Relaxed structures: P6/mmm SrAg5(10-10) on P21/c Co2Al9(001)

6 cells of SrAg5(10-10) on 4 of Co2Al9(001), with [0001] along [110]; the film is strained by +2.2% and −4.1% in the plane and +1.9% along its normal. The learned potential PET-MAD placed the film on the substrate, for up to three pairs of terminations. DFT then relaxed up to 6 Å on each side of the interface, with the rest of the substrate held and the rest of the film rigid, and the same atoms of each slab alone.

The interface (90 Ag, 108 Al, 24 Co and 18 Sr atoms), relaxed in r2SCAN+rVV10:
240
Lattice="6.127 6.2156 0 -12.2539 12.4311 0 0 0 40.32" pbc="T T F"
Al -0.085 0.466 7.356
Al -1.37 3.06 7.436
Al -6.212 6.682 7.356
Al -0.085 6.682 7.356
Al -7.497 9.276 7.436
Al -1.37 9.276 7.436
Al -6.212 12.898 7.356
Al -7.497 15.491 7.436
Al 1.151 4.339 7.531
Al -3.649 7.984 7.464
Al 2.478 7.984 7.464
Al -4.976 10.555 7.531
Al 1.151 10.555 7.531
Al -9.776 14.199 7.464
Al -3.649 14.199 7.464
Al -4.976 16.77 7.531
Al -2.509 5.468 7.912
Al 3.618 5.468 7.912
Al -8.636 11.684 7.912
Al -2.509 11.684 7.912
Co 0.536 2.356 8.751
Co -5.591 8.572 8.751
Co 0.536 8.572 8.751
Co -5.591 14.787 8.751
Al -4.653 6.437 9.526
Al 1.474 6.437 9.526
Al -1.591 7.575 9.49
Al 4.535 7.575 9.49
Al -10.78 12.653 9.526
Al -4.653 12.653 9.526
Al -7.718 13.79 9.49
Al -1.592 13.79 9.49
Al 2.643 3.346 9.689
Al -0.476 4.42 9.707
Al -3.484 9.562 9.689
Al 2.643 9.562 9.689
Al -6.603 10.636 9.707
Al -0.476 10.635 9.707
Al -3.484 15.777 9.689
Al -6.603 16.851 9.707
Co -2.551 5.492 10.336
Co 3.576 5.492 10.336
Co -8.678 11.708 10.336
Co -2.551 11.708 10.336
Al 0.484 2.414 11.285
Al -5.643 8.63 11.285
Al 0.484 8.63 11.285
Al -5.643 14.845 11.285
Al -4.502 4.986 11.745
Al 1.625 4.986 11.745
Al -0.775 6.21 11.699
Al 5.352 6.21 11.699
Al -3.18 7.426 11.691
Al 2.947 7.426 11.691
Al -10.629 11.202 11.745
Al -4.502 11.202 11.745
Al -6.902 12.426 11.699
Al -0.775 12.426 11.699
Al -9.307 13.642 11.691
Al -3.18 13.642 11.691
Al -2.048 3.813 12.04
Al -8.175 10.029 12.04
Al -2.048 10.029 12.04
Al -8.175 16.244 12.04
Co -5.146 6.946 13.081
Co 0.981 6.946 13.081
Co -11.273 13.161 13.081
Co -5.146 13.161 13.081
Al -7.273 7.972 13.622
Al -4.176 15.282 13.633
Al -1.085 1.809 13.68
Al 1.89 2.901 13.685
Al -1.209 7.9 13.694
Al -4.202 9.109 13.702
Al 1.911 9.136 13.709
Al -7.187 14.216 13.722
Al 0.011 4.842 13.922
Al -3.178 5.874 13.882
Al 3.007 5.896 13.893
Al -6.097 17.204 13.946
Al -6.144 11.209 13.995
Al -0.01 11.195 13.992
Al -9.188 12.175 13.952
Al -3.012 12.181 13.978
Co -2.09 3.814 14.515
Co -8.217 10.043 14.485
Co -2.053 10.045 14.516
Co -8.242 16.202 14.485
Al 1.033 6.78 15.515
Al -11.409 13.155 15.488
Al -5.11 13.222 15.487
Al -5.085 6.908 15.558
Al -0.052 9.248 15.681
Al -6.327 9.292 15.688
Al -9.004 14.233 15.78
Al 4.544 5.614 15.942
Al -1.65 5.846 15.903
Al 3.368 8.108 15.867
Al -10.276 10.475 15.898
Al -2.687 14.39 15.871
Al -2.734 8.383 15.99
Al -4.096 10.641 16.02
Al -0.462 3.419 16.21
Al -7.784 11.739 16.227
Al 2.298 4.199 16.342
Al -6.7 15.59 16.278
Al -3.785 4.306 16.393
Al -1.487 11.585 16.35
Co 1.369 8.364 17.334
Co -4.793 8.642 17.285
Co -4.554 14.763 17.274
Co 1.314 2.264 17.357
Al -0.72 1.025 17.77
Al -10.192 12.505 17.843
Al -0.144 6.569 17.944
Al 2.692 6.442 18.038
Al -3.458 12.709 17.995
Al -6.153 13.267 17.975
Co 4.278 4.647 18.055
Co -1.991 5.061 18.073
Al -3.393 6.918 18.096
Al -6.148 6.936 18.152
Al -6.533 10.084 18.218
Al -0.615 9.368 18.288
Al -8.465 14.514 18.448
Al -9.287 10.056 18.515
Al -2.76 2.828 18.599
Co -7.957 12.039 18.556
Al -5.811 16.297 18.572
Al -0.171 3.753 18.745
Al -3.348 9.922 18.692
Co -1.525 11.505 18.71
Ag 1.44 10.863 19.033
Ag 2.239 3.754 19.462
Ag -1.97 14.224 19.587
Ag -5.412 11.599 19.881
Ag -6.239 18.485 19.896
Ag -1.457 7.355 19.955
Ag 1.321 7.943 20.099
Ag -5.506 8.793 20.224
Ag -4.719 14.297 20.156
Ag -9.782 13.128 20.465
Ag 3.34 5.869 20.639
Ag -1.996 4.642 20.667
Ag -7.342 15.999 20.679
Ag -0.639 9.86 20.83
Ag -7.851 10.528 20.812
Ag 0.315 2.376 20.917
Ag -3.847 6.598 20.877
Ag -3.024 12.004 20.889
Ag 0.616 5.326 21.165
Ag -0.365 12.525 21.187
Ag -7.197 13.301 21.175
Ag -4.48 16.762 21.28
Ag 3.766 8.337 21.472
Ag -3.212 9.298 21.5
Sr 2.691 3.11 23.003
Ag 2.138 6.784 23.013
Ag -5.031 7.87 23.032
Sr 1.685 10.371 23.019
Ag -8.947 11.952 23.009
Sr -2.444 14.472 23.03
Ag -5.94 15.042 22.96
Ag -0.844 3.757 23.084
Ag -1.792 10.951 23.131
Sr -5.464 11.352 23.134
Sr 5.752 6.156 23.157
Sr -1.32 7.249 23.157
Ag 0.71 5.227 24.731
Ag 3.774 8.335 24.731
Ag -3.374 9.371 24.731
Ag -0.311 12.479 24.731
Ag -7.459 13.514 24.731
Ag -4.396 16.622 24.731
Ag 0.199 2.639 25.571
Ag -1.843 4.71 25.567
Ag 3.263 5.747 25.571
Ag -3.885 6.783 25.571
Ag 1.221 7.818 25.567
Ag -5.927 8.854 25.567
Ag -0.822 9.891 25.571
Ag -7.97 10.927 25.571
Ag -2.864 11.962 25.567
Ag -10.012 12.998 25.567
Ag -4.906 14.034 25.571
Ag -6.948 16.105 25.567
Ag 2.752 3.155 26.407
Ag 5.816 6.263 26.407
Ag -1.332 7.299 26.407
Ag 1.731 10.407 26.407
Ag -5.417 11.443 26.407
Ag -2.353 14.55 26.407
Ag 1.221 1.601 28.082
Ag 4.285 4.709 28.082
Sr 0.711 5.228 28.083
Ag -2.863 5.745 28.082
Sr 3.775 8.336 28.083
Ag 0.2 8.853 28.082
Sr -3.374 9.372 28.083
Ag -6.948 9.889 28.082
Sr -0.31 12.48 28.083
Ag -3.885 12.997 28.082
Sr -7.458 13.516 28.083
Sr -4.395 16.624 28.083
Ag 2.751 3.156 29.724
Ag 5.814 6.264 29.724
Ag -1.334 7.3 29.724
Ag 1.73 10.407 29.724
Ag -5.419 11.443 29.724
Ag -2.355 14.551 29.724
Ag 0.2 2.637 30.579
Ag -1.849 4.716 30.591
Ag 3.264 5.744 30.579
Ag -3.884 6.781 30.579
Ag 1.214 7.823 30.591
Ag -5.934 8.859 30.591
Ag -0.821 9.888 30.579
Ag -7.969 10.924 30.579
Ag -2.87 11.967 30.591
Ag -10.018 13.003 30.591
Ag -4.906 14.032 30.579
Ag -6.955 16.111 30.591
Ag 0.706 5.227 31.401
Ag 3.77 8.335 31.401
Ag -3.378 9.371 31.401
Ag -0.315 12.479 31.401
Ag -7.463 13.514 31.401
Ag -4.4 16.622 31.401
Sr 2.754 3.159 32.955
Sr 5.817 6.267 32.955
Sr -1.331 7.303 32.955
Sr 1.733 10.411 32.955
Sr -5.416 11.447 32.955
Sr -2.352 14.555 32.955
Ag -0.822 3.673 33.06
Ag 2.241 6.781 33.06
Ag -4.907 7.817 33.06
Ag -1.844 10.925 33.06
Ag -8.992 11.961 33.06
Ag -5.928 15.069 33.06

The strained slab of P6/mmm SrAg5(10-10) alone (90 Ag and 18 Sr atoms), relaxed in r2SCAN+rVV10:
108
Lattice="6.127 6.2156 0 -12.2539 12.4311 0 0 0 26.88" pbc="T T F"
Ag 2.652 3.233 6.856
Ag 5.881 6.172 6.863
Ag -1.424 7.368 6.859
Ag 1.788 10.325 6.862
Ag -5.515 11.517 6.865
Ag -2.289 14.46 6.855
Ag 0.171 2.537 7.675
Ag -1.851 4.792 7.675
Ag 3.336 5.75 7.674
Ag -3.909 6.686 7.676
Ag 1.118 7.801 7.673
Ag -5.935 8.937 7.675
Ag -0.753 9.89 7.674
Ag -8.001 10.823 7.674
Ag -2.969 11.943 7.673
Ag -10.015 13.085 7.674
Ag -4.832 14.04 7.673
Ag -7.057 16.082 7.672
Ag 0.757 5.155 8.279
Ag 3.691 8.393 8.29
Ag -3.329 9.301 8.288
Ag -0.391 12.534 8.28
Ag -7.407 13.437 8.286
Ag -4.483 16.685 8.285
Sr 2.75 3.133 10.037
Sr 5.784 6.275 10.041
Sr -1.333 7.275 10.039
Sr 1.698 10.419 10.04
Sr -5.418 11.42 10.042
Sr -2.385 14.562 10.036
Ag -0.837 3.666 10.053
Ag 2.224 6.772 10.053
Ag -4.925 7.809 10.053
Ag -1.86 10.918 10.053
Ag -9.008 11.953 10.053
Ag -5.945 15.061 10.053
Ag 0.691 5.22 11.715
Ag 3.755 8.327 11.715
Ag -3.393 9.363 11.715
Ag -0.33 12.471 11.715
Ag -7.478 13.507 11.715
Ag -4.415 16.615 11.715
Ag 0.181 2.632 12.556
Ag -1.861 4.703 12.552
Ag 3.244 5.74 12.556
Ag -3.904 6.776 12.556
Ag 1.202 7.81 12.552
Ag -5.946 8.846 12.552
Ag -0.841 9.883 12.556
Ag -7.989 10.919 12.556
Ag -2.883 11.954 12.552
Ag -10.031 12.99 12.552
Ag -4.925 14.027 12.556
Ag -6.967 16.098 12.552
Ag 2.734 3.148 13.391
Ag 5.797 6.256 13.391
Ag -1.351 7.292 13.391
Ag 1.712 10.399 13.391
Ag -5.436 11.435 13.391
Ag -2.372 14.543 13.391
Ag 1.202 1.594 15.067
Ag 4.266 4.702 15.067
Sr 0.692 5.221 15.067
Ag -2.882 5.738 15.067
Sr 3.756 8.329 15.067
Ag 0.181 8.846 15.067
Sr -3.392 9.365 15.067
Ag -6.967 9.882 15.067
Sr -0.329 12.473 15.067
Ag -3.904 12.989 15.067
Sr -7.477 13.508 15.067
Sr -4.414 16.616 15.067
Ag 2.732 3.148 16.709
Ag 5.795 6.256 16.709
Ag -1.353 7.292 16.709
Ag 1.711 10.4 16.709
Ag -5.438 11.436 16.709
Ag -2.374 14.544 16.709
Ag 0.181 2.629 17.564
Ag -1.868 4.708 17.576
Ag 3.245 5.737 17.564
Ag -3.903 6.773 17.564
Ag 1.196 7.816 17.576
Ag -5.953 8.852 17.576
Ag -0.84 9.881 17.564
Ag -7.988 10.917 17.564
Ag -2.889 11.96 17.576
Ag -10.037 12.996 17.576
Ag -4.925 14.025 17.564
Ag -6.974 16.103 17.576
Ag 0.687 5.22 18.386
Ag 3.751 8.327 18.386
Ag -3.397 9.363 18.386
Ag -0.334 12.471 18.386
Ag -7.482 13.507 18.386
Ag -4.419 16.615 18.386
Sr 2.735 3.152 19.94
Sr 5.798 6.26 19.94
Sr -1.35 7.296 19.94
Sr 1.714 10.403 19.94
Sr -5.434 11.439 19.94
Sr -2.371 14.547 19.94
Ag -0.841 3.666 20.045
Ag 2.222 6.774 20.045
Ag -4.926 7.81 20.045
Ag -1.862 10.918 20.045
Ag -9.011 11.953 20.045
Ag -5.947 15.061 20.045

The interface (90 Ag, 108 Al, 24 Co and 18 Sr atoms), relaxed in r2SCAN+rVV10:
240
Lattice="6.127 6.2156 0 -12.2539 12.4311 0 0 0 40.32" pbc="T T F"
Co 0.541 2.336 7.186
Co -5.586 8.552 7.186
Co 0.541 8.552 7.186
Co -5.586 14.767 7.186
Al -1.216 7.142 7.323
Al 4.911 7.142 7.323
Al -7.343 13.358 7.323
Al -1.216 13.358 7.323
Al -4.22 6.771 7.378
Al 1.907 6.771 7.378
Al -10.347 12.986 7.378
Al -4.22 12.986 7.378
Al 2.31 3.698 7.61
Al -0.873 4.049 7.618
Al -3.817 9.914 7.61
Al 2.31 9.914 7.61
Al -7 10.265 7.618
Al -0.873 10.265 7.618
Al -3.817 16.129 7.61
Al -7 16.48 7.618
Co -2.526 5.516 8.396
Co 3.601 5.516 8.396
Co -8.653 11.731 8.396
Co -2.526 11.731 8.396
Al 0.497 2.427 9.47
Al -5.63 8.642 9.47
Al 0.497 8.642 9.47
Al -5.63 14.858 9.47
Al -0.796 6.162 9.844
Al 5.331 6.162 9.844
Al -3.129 7.463 9.81
Al 2.998 7.463 9.81
Al -6.923 12.378 9.844
Al -0.796 12.378 9.844
Al -9.256 13.679 9.81
Al -3.129 13.679 9.81
Al -4.465 5.065 9.886
Al 1.662 5.065 9.886
Al -10.592 11.28 9.886
Al -4.465 11.28 9.886
Al -2.103 3.788 10.173
Al -8.23 10.004 10.173
Al -2.103 10.004 10.173
Al -8.229 16.22 10.173
Co -5.141 6.945 11.205
Co 0.986 6.945 11.205
Co -11.268 13.16 11.205
Co -5.141 13.16 11.205
Al -1.112 1.821 11.72
Al -7.239 8.037 11.72
Al -1.112 8.037 11.72
Al -7.239 14.252 11.72
Al 1.908 2.89 11.758
Al -4.219 9.106 11.758
Al 1.908 9.106 11.758
Al -4.219 15.322 11.758
Al -0.02 4.902 12.08
Al -3.037 5.996 12.071
Al 3.09 5.996 12.071
Al -6.147 11.118 12.08
Al -0.02 11.118 12.08
Al -9.164 12.211 12.071
Al -3.037 12.211 12.071
Al -6.147 17.334 12.08
Co -2.125 3.838 12.615
Co -8.252 10.053 12.615
Co -2.125 10.053 12.615
Co -8.252 16.269 12.615
Al -5.24 6.916 13.643
Al 0.905 6.913 13.649
Al -11.342 13.133 13.66
Al -5.245 13.113 13.661
Al 3.369 8.118 13.941
Al -2.793 14.305 13.942
Al -0.366 3.112 14.011
Al -4.095 4.309 14.008
Al 2.045 4.307 14.03
Al -2.781 8.114 13.955
Al -6.532 9.298 14.026
Al -0.367 9.316 14
Al -10.247 10.513 14.037
Al -4.128 10.502 14.02
Al -8.903 14.325 13.969
Al -6.513 15.514 14.017
Al -1.641 5.533 14.378
Al 4.509 5.518 14.403
Al -7.791 11.712 14.42
Al -1.656 11.697 14.414
Co 1.401 2.411 15.38
Co -4.774 8.572 15.376
Co 1.412 8.606 15.364
Co -4.751 14.784 15.373
Al -0.637 1.296 15.996
Al -3.816 6.439 15.965
Al 2.388 6.506 15.958
Al -6.817 7.45 16.034
Al -0.684 7.545 15.979
Al -3.778 12.648 16.014
Al -6.8 13.665 16.015
Al -9.928 12.715 16.052
Al -2.604 3.333 16.189
Al 0.408 4.496 16.242
Al -8.717 9.483 16.177
Al -2.689 9.49 16.218
Al 0.45 10.67 16.233
Al -8.668 15.727 16.245
Al -5.773 10.654 16.255
Al -5.79 16.825 16.299
Co -1.733 5.52 16.829
Co 4.433 5.5 16.896
Co -7.874 11.642 16.923
Co -1.721 11.591 16.89
Al -4.712 14.643 17.712
Al 1.412 2.393 17.773
Al -4.909 8.549 17.77
Al 1.478 8.562 17.79
Al 2.409 4.991 18.098
Al -2.436 7.391 18.147
Al -9.903 10.999 18.123
Al 3.954 7.5 18.237
Al -3.696 11.074 18.209
Al -8.399 13.667 18.237
Al -3.674 4.956 18.325
Al 0.033 6.3 18.274
Al -0.949 9.521 18.279
Al -2.298 13.512 18.27
Al -1.279 3.908 18.432
Al 0.015 12.183 18.385
Al -6.041 12.269 18.41
Al -12.08 12.421 18.381
Al -7.274 9.728 18.496
Al -7.5 16.337 18.755
Ag -0.058 2.435 19.902
Ag 1.994 6.753 19.919
Ag -4.394 7.16 19.9
Ag -5.958 14.6 19.89
Ag -8.408 11.527 20.021
Ag -1.89 10.934 20.093
Ag -3.214 15.076 20.235
Ag 3.197 9.157 20.388
Ag 2.235 3.851 20.478
Ag -4.447 9.908 20.459
Ag -5.09 17.243 20.519
Ag 0.824 10.77 20.596
Ag -1.917 8.13 20.66
Ag -0.179 5.333 20.804
Ag 4.655 6.58 20.82
Ag -7.017 7.12 20.753
Ag -8.372 14.022 20.943
Ag -6.118 12.214 21.163
Ag -2.788 5.481 21.448
Ag -3.525 12.582 21.524
Ag -6.923 9.632 21.602
Ag -7.524 16.476 21.629
Ag 0.58 8.265 21.694
Ag -10.879 13.511 21.701
Sr -0.744 3.088 23.196
Sr 2.395 6.145 23.249
Ag -1.113 6.777 23.206
Sr -4.648 7.418 23.238
Ag 1.999 9.988 23.196
Sr -1.552 10.48 23.254
Ag -5.036 10.867 23.252
Sr -8.779 11.528 23.305
Ag -2.095 14.089 23.253
Sr -5.57 14.638 23.307
Ag -9.371 15.203 23.253
Ag -6.239 18.191 23.276
Ag -2.627 5.267 24.912
Ag 0.436 8.375 24.912
Ag -6.712 9.411 24.912
Ag -3.648 12.518 24.912
Ag -10.797 13.554 24.912
Ag -7.733 16.662 24.912
Ag 1.968 3.714 25.749
Ag 5.032 6.822 25.749
Ag -2.117 7.858 25.749
Ag 0.947 10.965 25.749
Ag -6.201 12.001 25.749
Ag -3.138 15.109 25.749
Ag -0.074 5.787 25.753
Ag 2.989 8.895 25.753
Ag -4.159 9.931 25.753
Ag -1.096 13.038 25.753
Ag -8.244 14.074 25.753
Ag -5.18 17.182 25.753
Ag -0.585 3.195 26.588
Ag 2.478 6.303 26.588
Ag -4.67 7.339 26.588
Ag -1.606 10.447 26.588
Ag -8.754 11.482 26.588
Ag -5.691 14.59 26.588
Ag 0.947 4.749 28.264
Sr -2.626 5.268 28.264
Ag 4.011 7.857 28.264
Sr 0.437 8.376 28.264
Ag -3.137 8.893 28.264
Sr -6.711 9.412 28.264
Ag -0.074 12.001 28.264
Sr -3.647 12.52 28.264
Ag -7.222 13.037 28.264
Sr -10.796 13.556 28.264
Ag -4.159 16.144 28.264
Sr -7.732 16.663 28.264
Ag -0.587 3.196 29.906
Ag 2.477 6.303 29.906
Ag -4.671 7.339 29.906
Ag -1.608 10.447 29.906
Ag -8.756 11.483 29.906
Ag -5.693 14.591 29.906
Ag 1.962 3.719 30.773
Ag -0.074 5.784 30.761
Ag 5.025 6.827 30.773
Ag -2.123 7.863 30.773
Ag 2.99 8.892 30.761
Ag -4.158 9.928 30.761
Ag 0.941 10.971 30.773
Ag -6.207 12.007 30.773
Ag -1.095 13.036 30.761
Ag -8.243 14.072 30.761
Ag -3.144 15.115 30.773
Ag -5.18 17.18 30.761
Ag -2.631 5.267 31.583
Ag 0.432 8.374 31.583
Ag -6.716 9.41 31.583
Ag -3.652 12.518 31.583
Ag -10.801 13.554 31.583
Ag -7.737 16.662 31.583
Sr -0.584 3.199 33.137
Sr 2.48 6.307 33.137
Sr -4.668 7.343 33.137
Sr -1.605 10.451 33.137
Sr -8.753 11.487 33.137
Sr -5.689 14.594 33.137
Ag -1.096 6.821 33.242
Ag 1.967 9.929 33.242
Ag -5.181 10.965 33.242
Ag -2.117 14.072 33.242
Ag -9.265 15.108 33.242
Ag -6.202 18.216 33.242

The interface (90 Ag, 108 Al, 24 Co and 18 Sr atoms), relaxed in r2SCAN+rVV10:
240
Lattice="6.127 6.2156 0 -12.2539 12.4311 0 0 0 40.32" pbc="T T F"
Al -0.085 0.466 7.017
Al -6.212 6.682 7.017
Al -0.085 6.682 7.017
Al -6.212 12.898 7.017
Al -1.37 3.06 7.097
Al -3.649 7.984 7.125
Al 2.478 7.984 7.125
Al -7.497 9.276 7.097
Al -1.37 9.276 7.097
Al -9.776 14.199 7.125
Al -3.649 14.199 7.125
Al -7.497 15.491 7.097
Al 1.151 4.339 7.192
Al -4.976 10.555 7.192
Al 1.151 10.555 7.192
Al -4.976 16.77 7.192
Al -2.509 5.468 7.572
Al 3.618 5.468 7.572
Al -8.636 11.684 7.572
Al -2.509 11.684 7.572
Co 0.536 2.356 8.412
Co -5.591 8.572 8.412
Co 0.536 8.572 8.412
Co -5.591 14.787 8.412
Al -4.653 6.437 9.186
Al 1.474 6.437 9.186
Al -1.591 7.575 9.151
Al 4.535 7.575 9.151
Al -10.78 12.653 9.186
Al -4.653 12.653 9.186
Al -7.718 13.79 9.151
Al -1.592 13.79 9.151
Al 2.643 3.346 9.35
Al -3.484 9.562 9.35
Al 2.643 9.562 9.35
Al -3.484 15.777 9.35
Al -0.476 4.42 9.367
Al -6.603 10.636 9.367
Al -0.476 10.635 9.367
Al -6.603 16.851 9.367
Co -2.551 5.492 9.996
Co 3.576 5.492 9.996
Co -8.678 11.708 9.996
Co -2.551 11.708 9.996
Al 0.484 2.414 10.946
Al -5.643 8.63 10.946
Al 0.484 8.63 10.946
Al -5.643 14.845 10.946
Al -4.502 4.986 11.406
Al 1.625 4.986 11.406
Al -0.775 6.21 11.359
Al 5.352 6.21 11.359
Al -3.18 7.426 11.352
Al 2.947 7.426 11.352
Al -10.629 11.202 11.406
Al -4.502 11.202 11.406
Al -6.902 12.426 11.359
Al -0.775 12.426 11.359
Al -9.307 13.642 11.352
Al -3.18 13.642 11.352
Al -2.048 3.813 11.701
Al -8.175 10.029 11.701
Al -2.048 10.029 11.701
Al -8.175 16.244 11.701
Co -5.146 6.946 12.742
Co 0.981 6.946 12.742
Co -11.273 13.161 12.742
Co -5.146 13.161 12.742
Al 1.958 2.851 13.276
Al -1.187 7.923 13.342
Al -7.217 8.005 13.299
Al -4.215 9.082 13.322
Al -7.239 14.21 13.299
Al -4.246 15.322 13.31
Al -1.064 1.843 13.351
Al 1.888 9.142 13.393
Al 0.033 4.778 13.597
Al -3.199 5.879 13.562
Al 3.104 5.98 13.601
Al -6.132 11.113 13.624
Al 0.004 11.171 13.631
Al -9.169 12.204 13.599
Al -3.002 12.213 13.604
Al -6.136 17.367 13.654
Co -8.23 10.049 14.136
Co -2.109 3.822 14.188
Co -2.061 10.047 14.162
Co -8.209 16.258 14.157
Al -11.334 13.259 15.137
Al 0.96 6.826 15.175
Al -5.122 6.927 15.225
Al -5.179 13.123 15.214
Al -0.133 9.296 15.434
Al -2.754 14.35 15.444
Al 1.963 4.259 15.529
Al -1.596 5.827 15.519
Al 3.321 8.054 15.486
Al -4.078 10.579 15.503
Al -8.859 14.389 15.512
Al -2.745 8.285 15.608
Al -6.472 9.29 15.565
Al -10.195 10.541 15.559
Al -6.438 15.519 15.563
Al 4.45 5.505 15.928
Al -1.498 11.666 15.927
Al -7.709 11.756 15.882
Al -0.59 3.34 15.992
Al -3.83 4.295 16.058
Co 1.433 2.375 16.916
Co -4.685 8.696 16.939
Co 1.29 8.377 17.032
Co -4.684 14.851 16.966
Al -9.746 12.68 17.343
Al -3.567 12.763 17.422
Al -0.284 1.007 17.641
Co -1.897 4.88 17.579
Al 2.308 6.328 17.612
Al -6.58 7.369 17.552
Al -5.725 10.911 17.637
Al -6.692 13.668 17.647
Al -0.57 6.943 17.726
Al -8.63 9.552 17.697
Al 3.239 3.573 17.84
Al -3.538 6.748 17.81
Al -5.656 16.926 17.802
Al 3.392 8.918 18.064
Al -0.146 9.881 18.139
Al -3.117 10.014 18.056
Co 4.429 5.535 18.315
Co -1.554 11.684 18.278
Co -7.833 11.668 18.351
Al 0.153 3.755 18.469
Ag -5.483 5.912 19.763
Ag -2.089 8.348 19.822
Ag -9.857 10.038 19.883
Ag 2.08 4.725 19.972
Ag 4.675 7.625 20.044
Ag -6.319 12.895 20.112
Sr -5.92 9.207 20.257
Sr -10.166 13.504 20.26
Sr -2.083 5.132 20.389
Sr 1.261 7.929 20.401
Sr -2.954 12.647 20.488
Sr -7.005 16.257 20.539
Ag -0.814 10.329 21.34
Ag 0.169 3.222 21.494
Ag -8.046 11.353 21.548
Ag -3.91 7.256 21.81
Ag 3.359 6.116 21.995
Ag -4.874 14.493 21.965
Ag -2.306 2.592 22.646
Ag -4.5 4.608 22.62
Ag -6.474 6.623 22.607
Ag -1.304 7.807 22.617
Ag -3.266 9.861 22.593
Ag -0.25 0.61 22.652
Ag 2.679 3.541 22.678
Ag 0.713 5.625 22.719
Ag -8.436 8.88 22.724
Ag -10.519 10.873 22.657
Ag -5.475 11.821 22.656
Ag -7.432 13.858 22.728
Ag -1.906 5.213 23.534
Ag 1.264 8.237 23.547
Ag -5.822 9.207 23.485
Ag -9.973 13.41 23.542
Ag -2.902 12.448 23.57
Ag -6.984 16.595 23.575
Sr 0.201 3.087 25.173
Ag -3.373 3.604 25.172
Sr 3.265 6.195 25.173
Ag -0.31 6.712 25.172
Sr -3.883 7.231 25.173
Ag -7.458 7.748 25.172
Sr -0.82 10.339 25.173
Ag -4.394 10.856 25.172
Sr -7.968 11.375 25.173
Ag -11.542 11.892 25.172
Sr -4.904 14.483 25.173
Ag -8.479 14.999 25.172
Ag -1.842 5.158 26.847
Ag 1.222 8.266 26.847
Ag -5.926 9.302 26.847
Ag -2.863 12.409 26.847
Ag -10.011 13.445 26.847
Ag -6.947 16.553 26.847
Ag -0.31 0.497 27.684
Ag -2.353 2.57 27.688
Ag 2.754 3.605 27.684
Ag -4.395 4.641 27.684
Ag 0.711 5.678 27.688
Ag -6.437 6.714 27.688
Ag -1.331 7.749 27.684
Ag -8.479 8.785 27.684
Ag -3.374 9.822 27.688
Ag -10.522 10.858 27.688
Ag -5.416 11.892 27.684
Ag -7.458 13.965 27.688
Ag 0.2 3.086 28.524
Ag 3.264 6.194 28.524
Ag -3.884 7.23 28.524
Ag -0.821 10.338 28.524
Ag -7.969 11.374 28.524
Ag -4.905 14.481 28.524
Ag -1.33 1.531 30.168
Ag 1.734 4.639 30.168
Sr -1.837 5.16 30.181
Ag -5.414 5.675 30.168
Sr 1.226 8.267 30.181
Ag -2.351 8.783 30.168
Sr -5.922 9.303 30.181
Ag -9.499 9.818 30.168
Sr -2.858 12.411 30.181
Ag -6.436 12.926 30.168
Sr -10.007 13.447 30.181
Sr -6.943 16.555 30.181
Ag 0.199 3.086 31.936
Ag 3.263 6.194 31.936
Ag -3.886 7.229 31.936
Ag -0.822 10.337 31.936
Ag -7.97 11.373 31.936
Ag -4.907 14.481 31.936
Ag -0.266 0.454 32.541
Ag -2.395 2.611 32.538
Ag 2.797 3.562 32.541
Ag -4.351 4.598 32.541
Ag 0.669 5.718 32.538
Ag -6.479 6.754 32.538
Ag -1.287 7.706 32.541
Ag -8.436 8.742 32.541
Ag -3.416 9.862 32.538
Ag -10.564 10.898 32.538
Ag -5.372 11.85 32.541
Ag -7.5 14.006 32.538
Ag -1.842 5.157 33.392
Ag 1.222 8.265 33.392
Ag -5.926 9.301 33.392
Ag -2.863 12.408 33.392
Ag -10.011 13.444 33.392
Ag -6.948 16.552 33.392
